Relaxed structures from a DFT study of N2H4 adsorbed on Ru(0001) precovered with 2.5 acac per nm²

They can include metastable forms and reference structures, such as a clean host or a free molecule. Learned potentials proposed many of the starting structures, and made any amorphous part.

A slab (C20H32N2O8Ru100), relaxed in rev-vdW-DF2 with the first 50 atoms held:
162
Lattice="13.5531 0 0 -6.7765 11.7373 0 0 0 25" pbc="T T F"
Ru 0 1.565 6
Ru 2.711 1.565 6
Ru 5.421 1.565 6
Ru 8.132 1.565 6
Ru 10.842 1.565 6
Ru -1.355 3.912 6
Ru 1.355 3.912 6
Ru 4.066 3.912 6
Ru 6.777 3.912 6
Ru 9.487 3.912 6
Ru -2.711 6.26 6
Ru 0 6.26 6
Ru 2.711 6.26 6
Ru 5.421 6.26 6
Ru 8.132 6.26 6
Ru -4.066 8.607 6
Ru -1.355 8.607 6
Ru 1.355 8.607 6
Ru 4.066 8.607 6
Ru 6.776 8.607 6
Ru -5.421 10.955 6
Ru -2.711 10.955 6
Ru 0 10.955 6
Ru 2.711 10.955 6
Ru 5.421 10.955 6
Ru 1.355 0.782 8.138
Ru 4.066 0.782 8.138
Ru 6.777 0.782 8.138
Ru 9.487 0.782 8.138
Ru 12.198 0.782 8.138
Ru 0 3.13 8.138
Ru 2.711 3.13 8.138
Ru 5.421 3.13 8.138
Ru 8.132 3.13 8.138
Ru 10.843 3.13 8.138
Ru -1.355 5.477 8.138
Ru 1.355 5.477 8.138
Ru 4.066 5.477 8.138
Ru 6.777 5.477 8.138
Ru 9.487 5.477 8.138
Ru -2.711 7.825 8.138
Ru 0 7.825 8.138
Ru 2.711 7.825 8.138
Ru 5.421 7.825 8.138
Ru 8.132 7.825 8.138
Ru -4.066 10.172 8.138
Ru -1.355 10.172 8.138
Ru 1.355 10.172 8.138
Ru 4.066 10.172 8.138
Ru 6.777 10.172 8.138
Ru 0.007 1.563 10.262
Ru 2.699 1.571 10.265
Ru 5.427 1.565 10.271
Ru 8.121 1.561 10.262
Ru 10.852 1.568 10.268
Ru -1.344 3.918 10.27
Ru 1.356 3.909 10.256
Ru 4.074 3.911 10.276
Ru 6.769 3.918 10.258
Ru 9.493 3.916 10.252
Ru -2.718 6.252 10.307
Ru -0.005 6.256 10.266
Ru 2.712 6.262 10.289
Ru 5.414 6.271 10.262
Ru 8.125 6.271 10.274
Ru -4.077 8.615 10.286
Ru -1.37 8.598 10.257
Ru 1.371 8.604 10.274
Ru 4.067 8.604 10.278
Ru 6.769 8.615 10.29
Ru 2.72 10.946 10.262
Ru -5.421 10.961 10.297
Ru -2.724 10.959 10.277
Ru 0.001 10.95 10.274
Ru 5.419 10.952 10.297
Ru 4.04 0.81 12.306
Ru 6.764 0.782 12.349
Ru 9.528 0.824 12.309
Ru 12.191 0.79 12.305
Ru 2.731 3.145 12.305
Ru 8.141 3.104 12.33
Ru 10.812 3.121 12.295
Ru 1.387 5.443 12.302
Ru 4.072 5.441 12.31
Ru 9.421 5.442 12.346
Ru 6.8 5.503 12.345
Ru -2.722 7.807 12.334
Ru 5.428 7.794 12.327
Ru -0.023 7.86 12.32
Ru -1.334 10.151 12.315
Ru 1.385 10.199 12.311
Ru 6.754 10.192 12.342
Ru 1.351 0.832 12.397
Ru -0.03 3.142 12.439
Ru 5.406 3.117 12.423
Ru -1.339 5.444 12.369
Ru 2.722 7.739 12.436
Ru 8.129 7.854 12.434
Ru -4.042 10.19 12.36
Ru 4.078 10.177 12.454
O 7.807 5.002 14.117
O 1.644 10.317 14.345
O 6.542 0.913 14.4
C 7.621 3.629 14.358
C -0.133 4.128 14.436
O -1.087 5.079 14.398
O -2.713 7.545 14.442
N -0.265 8.43 14.386
N -1.007 9.69 14.386
O -4.022 9.977 14.427
O 1.215 1.085 14.547
C -0.559 2.703 14.474
C 6.172 3.294 14.496
O 2.322 7.658 14.499
C 3.579 8.051 14.537
C -5.106 9.226 14.512
C 2.952 10.536 14.514
H 6.741 10.644 14.499
H 9.646 0.97 14.615
C 5.722 1.945 14.592
C 8.499 7.771 14.64
C 3.911 9.481 14.57
H 3.884 0.777 14.789
H 11.94 2.619 14.789
H 1.52 5.503 14.827
H 0.687 8.58 14.769
H -1.926 9.563 14.839
H -0.444 10.434 14.832
H 5.586 7.231 14.93
H -0.809 7.713 14.888
H 5.552 4.048 15.003
H 4.249 6.054 15
C -3.797 7.183 15
C 0.319 1.733 15.146
H 7.634 7.314 15.123
H 4.842 9.733 15.071
C 10.062 0.108 15.178
H 1.887 3.788 15.198
C 1.099 4.555 15.209
C 4.534 7.094 15.225
C 7.258 9.899 15.155
H 11.146 0.253 15.275
C 4.431 1.6 15.294
H 9.552 3.314 15.311
H 3.76 2.465 15.377
C 8.481 3.145 15.505
H 6.534 9.163 15.515
H 8.297 2.079 15.676
H -2.944 5.477 15.956
H -5.908 10.488 16.002
H 9.585 0.135 16.177
C 9.875 6.265 16.177
H 4.681 1.231 16.308
H 0.798 4.753 16.259
H 4.451 7.252 16.319
H 8.201 3.691 16.427
H 8.907 5.838 16.455
C 0.15 1.51 16.625
H 12.8 0.901 16.806
H 1.018 0.982 17.038
H -3.294 6.856 17.028
H -0.002 2.465 17.15

A slab (C20H32N2O8Ru100), relaxed in rev-vdW-DF2 with the first 50 atoms held:
162
Lattice="13.5531 0 0 -6.7765 11.7373 0 0 0 25" pbc="T T F"
Ru 0 1.565 6
Ru 2.711 1.565 6
Ru 5.421 1.565 6
Ru 8.132 1.565 6
Ru 10.842 1.565 6
Ru -1.355 3.912 6
Ru 1.355 3.912 6
Ru 4.066 3.912 6
Ru 6.777 3.912 6
Ru 9.487 3.912 6
Ru -2.711 6.26 6
Ru 0 6.26 6
Ru 2.711 6.26 6
Ru 5.421 6.26 6
Ru 8.132 6.26 6
Ru -4.066 8.607 6
Ru -1.355 8.607 6
Ru 1.355 8.607 6
Ru 4.066 8.607 6
Ru 6.776 8.607 6
Ru -5.421 10.955 6
Ru -2.711 10.955 6
Ru 0 10.955 6
Ru 2.711 10.955 6
Ru 5.421 10.955 6
Ru 1.355 0.782 8.138
Ru 4.066 0.782 8.138
Ru 6.777 0.782 8.138
Ru 9.487 0.782 8.138
Ru 12.198 0.782 8.138
Ru 0 3.13 8.138
Ru 2.711 3.13 8.138
Ru 5.421 3.13 8.138
Ru 8.132 3.13 8.138
Ru 10.843 3.13 8.138
Ru -1.355 5.477 8.138
Ru 1.355 5.477 8.138
Ru 4.066 5.477 8.138
Ru 6.777 5.477 8.138
Ru 9.487 5.477 8.138
Ru -2.711 7.825 8.138
Ru 0 7.825 8.138
Ru 2.711 7.825 8.138
Ru 5.421 7.825 8.138
Ru 8.132 7.825 8.138
Ru -4.066 10.172 8.138
Ru -1.355 10.172 8.138
Ru 1.355 10.172 8.138
Ru 4.066 10.172 8.138
Ru 6.777 10.172 8.138
Ru 0.004 1.567 10.256
Ru 2.708 1.574 10.256
Ru 5.427 1.566 10.269
Ru 8.125 1.56 10.262
Ru 10.848 1.571 10.286
Ru -1.333 3.915 10.254
Ru 1.358 3.913 10.268
Ru 4.075 3.911 10.279
Ru 6.768 3.921 10.258
Ru 9.491 3.911 10.252
Ru -2.72 6.254 10.295
Ru -0.003 6.261 10.274
Ru 2.708 6.263 10.289
Ru 5.413 6.274 10.262
Ru 8.119 6.277 10.266
Ru -4.075 8.609 10.285
Ru -1.366 8.595 10.26
Ru 1.369 8.606 10.279
Ru 4.065 8.607 10.281
Ru 6.768 8.614 10.289
Ru 2.724 10.947 10.269
Ru -5.421 10.951 10.279
Ru -2.723 10.961 10.271
Ru 0.004 10.951 10.271
Ru 5.418 10.955 10.304
Ru 4.044 0.811 12.301
Ru 6.767 0.782 12.348
Ru 9.518 0.821 12.314
Ru 12.204 0.797 12.331
Ru 8.133 3.103 12.32
Ru 2.716 3.153 12.313
Ru 10.847 3.172 12.333
Ru -1.381 5.422 12.333
Ru 4.061 5.44 12.315
Ru 1.374 5.453 12.312
Ru 6.791 5.51 12.344
Ru 9.398 5.463 12.32
Ru -2.716 7.79 12.333
Ru 5.428 7.796 12.325
Ru -0.03 7.861 12.342
Ru -4.038 10.175 12.347
Ru -1.338 10.158 12.303
Ru 1.391 10.207 12.314
Ru 6.758 10.177 12.333
Ru 1.365 0.79 12.368
Ru 5.414 3.116 12.421
Ru 2.713 7.736 12.445
Ru 0.056 3.126 12.459
Ru 8.128 7.869 12.464
Ru 4.083 10.183 12.468
O -2.004 4.188 14.128
O 7.84 4.98 14.098
H 12.157 1.651 14.312
O 6.527 0.914 14.4
C -0.474 2.308 14.378
C 7.638 3.614 14.356
C -0.737 3.729 14.423
N -0.281 8.508 14.405
N -1.041 9.755 14.377
O -4.023 9.922 14.403
O 1.664 10.339 14.35
O 1.389 0.865 14.488
C 6.186 3.299 14.491
O -2.681 7.466 14.453
O 2.274 7.639 14.5
C 3.54 8.006 14.537
C -5.105 9.156 14.495
C 5.718 1.957 14.588
C 3.904 9.43 14.575
C 2.974 10.512 14.556
H 6.763 10.589 14.583
C 8.527 7.702 14.65
H 3.883 0.797 14.824
H 9.786 0.941 14.759
H 0.672 8.684 14.774
H -1.97 9.622 14.811
H -0.504 10.521 14.818
H 5.532 7.152 14.937
H -0.817 7.819 14.949
H 5.575 4.063 14.992
H -0.031 5.686 14.967
H 4.172 5.996 14.987
C -3.768 7.129 15.024
C 0.61 1.639 15.104
H 7.665 7.24 15.135
H 4.844 9.651 15.076
C 4.476 7.029 15.223
C 7.273 9.811 15.193
C 10.1 0.034 15.307
C 4.426 1.638 15.299
H 3.755 2.507 15.339
H 9.564 3.273 15.31
C 0.038 4.652 15.337
H 1.104 4.389 15.372
H 11.178 0.102 15.511
C 8.493 3.117 15.501
H 6.544 9.063 15.518
H 8.291 2.052 15.664
H -3.049 5.348 15.947
H -5.877 10.338 16.076
C 9.901 6.227 16.215
H 9.547 0.031 16.265
H 4.67 1.313 16.329
H 4.386 7.178 16.318
H 8.212 3.663 16.424
H -0.381 4.618 16.361
C 0.793 1.781 16.588
H 8.921 5.915 16.59
H 1.485 2.613 16.805
H 1.245 0.866 16.994
H -3.119 6.777 17.011
H -0.158 2.001 17.092

A slab (C20H32N2O8Ru100), relaxed in rev-vdW-DF2 with the first 50 atoms held:
162
Lattice="13.5531 0 0 -6.7765 11.7373 0 0 0 25" pbc="T T F"
Ru 0 1.565 6
Ru 2.711 1.565 6
Ru 5.421 1.565 6
Ru 8.132 1.565 6
Ru 10.842 1.565 6
Ru -1.355 3.912 6
Ru 1.355 3.912 6
Ru 4.066 3.912 6
Ru 6.777 3.912 6
Ru 9.487 3.912 6
Ru -2.711 6.26 6
Ru 0 6.26 6
Ru 2.711 6.26 6
Ru 5.421 6.26 6
Ru 8.132 6.26 6
Ru -4.066 8.607 6
Ru -1.355 8.607 6
Ru 1.355 8.607 6
Ru 4.066 8.607 6
Ru 6.776 8.607 6
Ru -5.421 10.955 6
Ru -2.711 10.955 6
Ru 0 10.955 6
Ru 2.711 10.955 6
Ru 5.421 10.955 6
Ru 1.355 0.782 8.138
Ru 4.066 0.782 8.138
Ru 6.777 0.782 8.138
Ru 9.487 0.782 8.138
Ru 12.198 0.782 8.138
Ru 0 3.13 8.138
Ru 2.711 3.13 8.138
Ru 5.421 3.13 8.138
Ru 8.132 3.13 8.138
Ru 10.843 3.13 8.138
Ru -1.355 5.477 8.138
Ru 1.355 5.477 8.138
Ru 4.066 5.477 8.138
Ru 6.777 5.477 8.138
Ru 9.487 5.477 8.138
Ru -2.711 7.825 8.138
Ru 0 7.825 8.138
Ru 2.711 7.825 8.138
Ru 5.421 7.825 8.138
Ru 8.132 7.825 8.138
Ru -4.066 10.172 8.138
Ru -1.355 10.172 8.138
Ru 1.355 10.172 8.138
Ru 4.066 10.172 8.138
Ru 6.777 10.172 8.138
Ru 5.406 1.558 10.249
Ru 0.007 1.576 10.282
Ru 2.713 1.565 10.293
Ru 8.14 1.558 10.288
Ru 10.838 1.565 10.254
Ru -1.358 3.923 10.259
Ru 1.363 3.911 10.282
Ru 4.049 3.93 10.261
Ru 6.79 3.919 10.264
Ru 9.485 3.896 10.274
Ru -2.711 6.266 10.279
Ru 0.002 6.253 10.28
Ru 2.71 6.273 10.292
Ru 5.424 6.259 10.278
Ru 8.135 6.271 10.275
Ru -4.077 8.607 10.269
Ru -1.368 8.598 10.257
Ru 1.367 8.608 10.266
Ru 4.068 8.603 10.281
Ru 6.784 8.61 10.277
Ru -5.421 10.951 10.283
Ru -2.725 10.964 10.279
Ru -0.016 10.954 10.256
Ru 2.721 10.967 10.264
Ru 5.421 10.955 10.268
Ru 6.733 0.761 12.32
Ru 12.185 0.762 12.299
Ru -0.033 3.134 12.344
Ru 10.81 3.082 12.304
Ru 5.439 3.207 12.323
Ru 9.501 5.445 12.32
Ru 4.081 5.509 12.316
Ru 6.768 5.499 12.307
Ru -2.756 7.832 12.335
Ru 5.438 7.807 12.325
Ru -0.016 7.854 12.308
Ru -1.348 10.14 12.348
Ru -4.09 10.207 12.321
Ru 1.326 10.242 12.286
Ru 6.767 10.174 12.307
Ru 1.282 0.781 12.396
Ru 4.048 0.797 12.399
Ru 9.515 0.776 12.421
Ru 2.77 3.114 12.383
Ru 8.113 3.125 12.384
Ru -1.349 5.469 12.35
Ru 1.395 5.482 12.351
Ru 2.714 7.866 12.379
Ru 4.1 10.172 12.401
Ru 8.102 7.831 12.538
C 5.483 2.007 14.162
O 7.456 3.38 14.328
H 1.627 5.891 14.286
O 1.275 10.897 14.257
H 6.201 1.173 14.378
O 3.167 2.698 14.375
C 6.104 3.325 14.399
O -1.112 5.287 14.422
O 9.523 5.282 14.407
O -3.116 7.963 14.367
C -4.438 8.272 14.428
N -0.206 8.325 14.381
O 2.626 8.373 14.434
N -0.991 9.563 14.417
C 2.481 11.541 14.432
O 0.943 0.974 14.539
C 4.061 1.67 14.459
C -0.298 3.022 14.464
C -0.088 4.457 14.504
C 3.644 10.627 14.536
H -1.368 2.764 14.622
C 8.126 7.193 14.644
C 3.664 9.198 14.596
H -4.188 10.435 14.564
H 5.119 7.6 14.74
H 0.752 8.505 14.751
H -1.906 9.31 14.832
H -0.702 7.575 14.887
H -0.438 10.272 14.922
C 1.212 5.061 14.958
H 4.533 11.094 14.973
C 0.522 1.986 15.143
H 2.007 4.326 15.124
C 8.734 5.952 15.109
C -4.692 9.598 15.106
H 5.836 5.316 15.181
H 7.261 7.512 15.231
H 7.794 9.852 15.169
H 8.458 1.644 15.291
C 4.845 8.537 15.269
H 5.719 9.197 15.33
H 4.402 4.26 15.352
C 5.497 4.29 15.391
C 9.209 0.874 15.512
H 10.185 1.374 15.611
H 2.859 0.4 15.746
C 3.874 0.803 15.688
H -2.18 11.711 15.701
H 1.018 5.641 15.879
H -4.252 9.582 16.123
H 4.534 8.241 16.289
H 5.829 4.017 16.41
H 8.964 0.392 16.481
H 4.057 1.421 16.588
C 0.714 2.074 16.629
C 8.585 5.556 16.55
H 8.729 4.473 16.656
H 1.588 2.718 16.828
H 7.611 5.856 16.957
H 0.917 1.083 17.056
H -0.158 2.535 17.115
H 9.368 6.079 17.126

A slab (C20H32N2O8Ru100), relaxed in rev-vdW-DF2 with the first 50 atoms held:
162
Lattice="13.5531 0 0 -6.7765 11.7373 0 0 0 25" pbc="T T F"
Ru 0 1.565 6
Ru 2.711 1.565 6
Ru 5.421 1.565 6
Ru 8.132 1.565 6
Ru 10.842 1.565 6
Ru -1.355 3.912 6
Ru 1.355 3.912 6
Ru 4.066 3.912 6
Ru 6.777 3.912 6
Ru 9.487 3.912 6
Ru -2.711 6.26 6
Ru 0 6.26 6
Ru 2.711 6.26 6
Ru 5.421 6.26 6
Ru 8.132 6.26 6
Ru -4.066 8.607 6
Ru -1.355 8.607 6
Ru 1.355 8.607 6
Ru 4.066 8.607 6
Ru 6.776 8.607 6
Ru -5.421 10.955 6
Ru -2.711 10.955 6
Ru 0 10.955 6
Ru 2.711 10.955 6
Ru 5.421 10.955 6
Ru 1.355 0.782 8.138
Ru 4.066 0.782 8.138
Ru 6.777 0.782 8.138
Ru 9.487 0.782 8.138
Ru 12.198 0.782 8.138
Ru 0 3.13 8.138
Ru 2.711 3.13 8.138
Ru 5.421 3.13 8.138
Ru 8.132 3.13 8.138
Ru 10.843 3.13 8.138
Ru -1.355 5.477 8.138
Ru 1.355 5.477 8.138
Ru 4.066 5.477 8.138
Ru 6.777 5.477 8.138
Ru 9.487 5.477 8.138
Ru -2.711 7.825 8.138
Ru 0 7.825 8.138
Ru 2.711 7.825 8.138
Ru 5.421 7.825 8.138
Ru 8.132 7.825 8.138
Ru -4.066 10.172 8.138
Ru -1.355 10.172 8.138
Ru 1.355 10.172 8.138
Ru 4.066 10.172 8.138
Ru 6.777 10.172 8.138
Ru 0.007 1.563 10.262
Ru 2.699 1.571 10.265
Ru 5.427 1.565 10.271
Ru 8.121 1.56 10.261
Ru 10.852 1.568 10.268
Ru -1.344 3.919 10.27
Ru 1.356 3.909 10.257
Ru 4.074 3.911 10.276
Ru 6.769 3.918 10.258
Ru 9.493 3.916 10.252
Ru -2.718 6.252 10.307
Ru -0.004 6.256 10.266
Ru 2.712 6.262 10.289
Ru 5.414 6.271 10.262
Ru 8.125 6.271 10.274
Ru -4.077 8.615 10.286
Ru -1.37 8.598 10.257
Ru 1.371 8.604 10.274
Ru 4.067 8.604 10.278
Ru 6.769 8.615 10.29
Ru 2.72 10.946 10.262
Ru -5.421 10.961 10.296
Ru -2.724 10.96 10.277
Ru 0.002 10.95 10.274
Ru 5.419 10.952 10.297
Ru 4.04 0.81 12.306
Ru 6.764 0.782 12.349
Ru 9.528 0.824 12.309
Ru 12.191 0.789 12.305
Ru 2.732 3.145 12.305
Ru 8.141 3.104 12.329
Ru 10.813 3.121 12.295
Ru 1.387 5.443 12.302
Ru 4.072 5.441 12.31
Ru 9.421 5.442 12.346
Ru 6.801 5.504 12.344
Ru -2.721 7.808 12.334
Ru 5.428 7.794 12.327
Ru -0.022 7.861 12.32
Ru -1.334 10.151 12.315
Ru 1.386 10.2 12.311
Ru 6.754 10.192 12.342
Ru 1.351 0.833 12.396
Ru -0.03 3.141 12.439
Ru 5.407 3.117 12.424
Ru -1.339 5.444 12.369
Ru 2.722 7.739 12.436
Ru 8.129 7.854 12.434
Ru -4.042 10.191 12.36
Ru 4.078 10.177 12.455
O 7.811 5.003 14.116
O 1.647 10.318 14.346
O 6.544 0.915 14.4
C 7.624 3.63 14.357
C -0.133 4.132 14.437
O -1.091 5.08 14.398
O -2.713 7.548 14.442
N -0.264 8.431 14.386
N -1.006 9.692 14.386
O -4.023 9.979 14.427
O 1.22 1.086 14.547
C -0.552 2.706 14.477
C 6.175 3.296 14.496
O 2.322 7.658 14.499
C 3.579 8.05 14.537
C -5.106 9.229 14.512
C 2.955 10.535 14.515
H 6.74 10.646 14.499
H 9.654 0.97 14.619
C 5.723 1.947 14.591
C 8.499 7.773 14.64
C 3.913 9.479 14.569
H 3.884 0.782 14.787
H 11.947 2.615 14.79
H 1.518 5.513 14.817
H 0.689 8.582 14.769
H -1.925 9.564 14.839
H -0.444 10.435 14.832
H 5.586 7.227 14.929
H -0.808 7.715 14.889
H 5.556 4.05 15.003
H 4.246 6.052 14.999
C -3.797 7.185 15
C 0.33 1.738 15.149
H 7.634 7.316 15.123
H 4.843 9.731 15.071
C 10.067 0.106 15.182
H 1.89 3.801 15.196
C 1.099 4.566 15.205
C 4.533 7.091 15.224
C 7.257 9.9 15.154
H 11.152 0.248 15.28
C 4.433 1.603 15.293
H 9.555 3.315 15.31
H 3.763 2.469 15.377
C 8.484 3.145 15.504
H 6.534 9.164 15.514
H 8.3 2.079 15.675
H -2.944 5.478 15.954
H -5.91 10.489 16.003
H 9.59 0.132 16.18
C 9.875 6.266 16.176
H 4.681 1.232 16.306
H 0.801 4.769 16.254
H 4.451 7.25 16.318
H 8.204 3.691 16.427
H 8.907 5.84 16.455
C 0.172 1.528 16.63
H 12.789 0.977 16.829
H 1.016 0.954 17.033
H -3.292 6.856 17.027
H 0.086 2.494 17.152
